Relaxed structures from a DFT study of the etch step (*Ge)3GeH + H2O(g) → (*Ge)2GeH(OH) + *GeH (H2O breaking the Ge-Ge back bond) on Ge(111), with one H on each top Ge atom

They can include metastable forms, forms that only their symmetry keeps from distorting, and reference structures, such as a clean host or a free molecule. Many lattices were held, and may come from another functional. Learned potentials proposed many of the starting structures, and made any amorphous part.

A slab (54 Ge, 20 H and 1 O atoms), relaxed in r2SCAN+rVV10 with the first 27 atoms held:
75
Lattice="11.9997 0 0 -5.9999 10.3921 0 0 0 25" pbc="T T F"
H 0 0 6
H 4 0 6
H 8 0 6
H -2 3.464 6
H 2 3.464 6
H 6 3.464 6
H -4 6.928 6
H 0 6.928 6
H 4 6.928 6
Ge 0 0 7.541
Ge 4 0 7.541
Ge 8 0 7.541
Ge -2 3.464 7.541
Ge 2 3.464 7.541
Ge 6 3.464 7.541
Ge -4 6.928 7.541
Ge 0 6.928 7.541
Ge 4 6.928 7.541
Ge 0 2.309 8.358
Ge 4 2.309 8.358
Ge 8 2.309 8.358
Ge -2 5.773 8.358
Ge 2 5.773 8.358
Ge 6 5.773 8.358
Ge -4 9.237 8.358
Ge 0 9.237 8.358
Ge 4 9.237 8.358
Ge -0.01 2.306 10.796
Ge 3.989 2.305 10.793
Ge 7.989 2.303 10.795
Ge -2.009 5.765 10.796
Ge 1.988 5.77 10.794
Ge 5.992 5.774 10.799
Ge -4.014 9.232 10.799
Ge -0.01 9.233 10.794
Ge 3.995 9.234 10.799
Ge 5.988 1.149 11.613
Ge 1.992 1.15 11.613
Ge 9.992 1.151 11.615
Ge -0.007 4.613 11.619
Ge 3.992 4.615 11.606
Ge 7.991 4.611 11.613
Ge -2.009 8.076 11.609
Ge 1.993 8.08 11.608
Ge 5.991 8.078 11.64
Ge 4 4.619 14.043
Ge 2.001 8.08 14.046
Ge 6.001 1.149 14.056
Ge 1.998 1.153 14.053
Ge 9.998 1.153 14.057
Ge 0.003 4.616 14.064
Ge 8 4.611 14.055
Ge -1.998 8.081 14.051
Ge 5.987 8.08 14.092
Ge 0 0.006 14.849
Ge -1.997 3.461 14.846
Ge 2.009 3.461 14.839
Ge 5.996 3.46 14.834
Ge -3.995 6.922 14.833
Ge 0.004 6.928 14.838
Ge -2.001 10.388 14.839
Ge 2.003 10.385 14.84
Ge 3.986 6.916 14.852
H 0.01 0.051 16.396
H -1.998 3.461 16.396
H 2.02 3.46 16.39
H 5.997 3.467 16.386
H -3.945 6.9 16.388
H 0.014 6.933 16.388
H 3.956 6.892 16.391
H -2.001 10.383 16.391
H 2.006 10.38 16.389
H 6.829 8.393 17.629
O 5.941 8.199 17.947
H 6.006 7.299 18.282

A slab (54 Ge, 20 H and 1 O atoms), relaxed in r2SCAN+rVV10 with the first 27 atoms held:
75
Lattice="11.9997 0 0 -5.9999 10.3921 0 0 0 25" pbc="T T F"
H 0 0 6
H 4 0 6
H 8 0 6
H -2 3.464 6
H 2 3.464 6
H 6 3.464 6
H -4 6.928 6
H 0 6.928 6
H 4 6.928 6
Ge 0 0 7.541
Ge 4 0 7.541
Ge 8 0 7.541
Ge -2 3.464 7.541
Ge 2 3.464 7.541
Ge 6 3.464 7.541
Ge -4 6.928 7.541
Ge 0 6.928 7.541
Ge 4 6.928 7.541
Ge 0 2.309 8.358
Ge 4 2.309 8.358
Ge 8 2.309 8.358
Ge -2 5.773 8.358
Ge 2 5.773 8.358
Ge 6 5.773 8.358
Ge -4 9.237 8.358
Ge 0 9.237 8.358
Ge 4 9.237 8.358
Ge 0.003 2.31 10.796
Ge 4.004 2.315 10.8
Ge 7.999 2.308 10.796
Ge -1.998 5.772 10.794
Ge 2.007 5.772 10.8
Ge 6.003 5.774 10.799
Ge -3.995 9.239 10.794
Ge -0.001 9.237 10.794
Ge 4.002 9.239 10.795
Ge 2.005 1.155 11.612
Ge 6.002 1.152 11.615
Ge 10.002 1.155 11.613
Ge 0.004 4.619 11.612
Ge 4.007 4.621 11.638
Ge 8.005 4.617 11.615
Ge -1.997 8.079 11.615
Ge 2.002 8.083 11.608
Ge 6.006 8.084 11.608
Ge 2.006 8.087 14.046
Ge 6.018 8.088 14.048
Ge 2.01 1.15 14.055
Ge 6.007 1.157 14.057
Ge 10.006 1.154 14.057
Ge 0.001 4.622 14.054
Ge 4.023 4.614 14.091
Ge 8.005 4.615 14.057
Ge -1.993 8.084 14.06
Ge 0.009 0 14.841
Ge 4.011 0 14.845
Ge -1.992 3.463 14.842
Ge 2.003 3.462 14.828
Ge -3.99 6.925 14.842
Ge 0.012 6.93 14.841
Ge 4.013 6.942 14.823
Ge 2.008 10.39 14.84
Ge 6.025 3.454 14.872
H 1.947 3.432 16.383
H 6.042 3.438 16.415
H -1.987 3.463 16.392
H -3.997 6.928 16.391
H 0.021 6.927 16.391
H 4.004 7.002 16.372
H -5.987 10.386 16.391
H -1.993 10.391 16.395
H 2.008 10.379 16.39
H 3.288 4.172 17.674
H 4.046 5.488 17.664
O 4.095 4.586 18

A slab (54 Ge, 20 H and 1 O atoms), relaxed in r2SCAN+rVV10 with the first 27 atoms held:
75
Lattice="11.9997 0 0 -5.9999 10.3921 0 0 0 25" pbc="T T F"
H 0 0 6
H 4 0 6
H 8 0 6
H -2 3.464 6
H 2 3.464 6
H 6 3.464 6
H -4 6.928 6
H 0 6.928 6
H 4 6.928 6
Ge 0 0 7.541
Ge 4 0 7.541
Ge 8 0 7.541
Ge -2 3.464 7.541
Ge 2 3.464 7.541
Ge 6 3.464 7.541
Ge -4 6.928 7.541
Ge 0 6.928 7.541
Ge 4 6.928 7.541
Ge 0 2.309 8.358
Ge 4 2.309 8.358
Ge 8 2.309 8.358
Ge -2 5.773 8.358
Ge 2 5.773 8.358
Ge 6 5.773 8.358
Ge -4 9.237 8.358
Ge 0 9.237 8.358
Ge 4 9.237 8.358
Ge 0.003 2.315 10.798
Ge 4.005 2.312 10.796
Ge 8.004 2.311 10.795
Ge -1.994 5.774 10.797
Ge 2.001 5.777 10.8
Ge 6.004 5.773 10.796
Ge -3.996 9.239 10.789
Ge 0.004 9.238 10.797
Ge 3.999 9.237 10.798
Ge 2.005 1.154 11.605
Ge 6.007 1.155 11.614
Ge 10.006 1.155 11.613
Ge 0.006 4.622 11.63
Ge 4.003 4.621 11.617
Ge 8.008 4.619 11.616
Ge -1.997 8.085 11.608
Ge 2.003 8.082 11.629
Ge 6.006 8.085 11.604
Ge 2.006 1.144 14.044
Ge -1.995 8.082 14.046
Ge 6.008 8.083 14.04
Ge 6.005 1.153 14.058
Ge 10.003 1.152 14.056
Ge 0 4.631 14.08
Ge 4.009 4.619 14.063
Ge 8.007 4.62 14.06
Ge 1.989 8.078 14.077
Ge -1.995 3.459 14.849
Ge 2.005 3.452 14.824
Ge 6.01 3.462 14.843
Ge -3.995 6.932 14.837
Ge 4.011 6.935 14.827
Ge -5.994 10.387 14.834
Ge -1.994 10.388 14.838
Ge 2.006 10.39 14.847
Ge -0.012 6.937 14.877
H 8.007 0.006 16.397
H 2.026 3.367 16.379
H 6.006 3.461 16.394
H 9.998 3.452 16.399
H -3.998 6.938 16.387
H -0.054 6.963 16.416
H 4.096 6.961 16.373
H -5.985 10.379 16.384
H -1.998 10.387 16.388
H 1.986 4.885 17.548
H 2.81 6.156 17.691
O 1.914 5.816 17.791

A slab (54 Ge, 20 H and 1 O atoms), relaxed in r2SCAN+rVV10 with the first 27 atoms held:
75
Lattice="11.9997 0 0 -5.9999 10.3921 0 0 0 25" pbc="T T F"
H 0 0 6
H 4 0 6
H 8 0 6
H -2 3.464 6
H 2 3.464 6
H 6 3.464 6
H -4 6.928 6
H 0 6.928 6
H 4 6.928 6
Ge 0 0 7.541
Ge 4 0 7.541
Ge 8 0 7.541
Ge -2 3.464 7.541
Ge 2 3.464 7.541
Ge 6 3.464 7.541
Ge -4 6.928 7.541
Ge 0 6.928 7.541
Ge 4 6.928 7.541
Ge 0 2.309 8.358
Ge 4 2.309 8.358
Ge 8 2.309 8.358
Ge -2 5.773 8.358
Ge 2 5.773 8.358
Ge 6 5.773 8.358
Ge -4 9.237 8.358
Ge 0 9.237 8.358
Ge 4 9.237 8.358
Ge 4 2.234 10.754
Ge -0.007 2.309 10.797
Ge 8.006 2.312 10.795
Ge -2.001 5.777 10.796
Ge 2 5.762 10.797
Ge 5.995 5.763 10.795
Ge -4.03 9.207 10.815
Ge 0.028 9.208 10.815
Ge 3.995 9.236 10.812
Ge 3.999 4.537 11.487
Ge 1.99 1.137 11.595
Ge 6.014 1.139 11.597
Ge 9.998 1.155 11.632
Ge -0.002 4.618 11.618
Ge 8.002 4.622 11.617
Ge -1.999 8.085 11.619
Ge 2.039 8.054 11.69
Ge 5.958 8.056 11.686
Ge 4.001 4.501 13.88
Ge 2.029 1.213 14.026
Ge 5.984 1.204 14.028
Ge 10.002 1.179 14.076
Ge -0.003 4.659 14.064
Ge 8.008 4.661 14.061
H 4.003 6.015 14.144
Ge -1.991 8.112 14.06
Ge 2.008 8.13 14.164
Ge 6.018 8.145 14.154
Ge 4.005 0.037 14.831
Ge 0.061 0.089 14.834
Ge 7.954 0.078 14.843
Ge 2.009 3.506 14.815
Ge 6.001 3.503 14.806
Ge -1.998 3.492 14.851
Ge -3.981 6.961 14.879
Ge -0.001 6.96 14.882
Ge 4.025 7.717 15.532
H 4.131 5.51 16.327
H 4.007 0.049 16.381
H 0.095 0.135 16.382
H 7.924 0.135 16.39
H -1.997 3.492 16.4
H 2.1 3.511 16.361
H 5.915 3.514 16.353
H -3.938 6.926 16.426
H -0.051 6.925 16.429
H 4.003 8.886 16.545
O 4.058 6.383 16.73
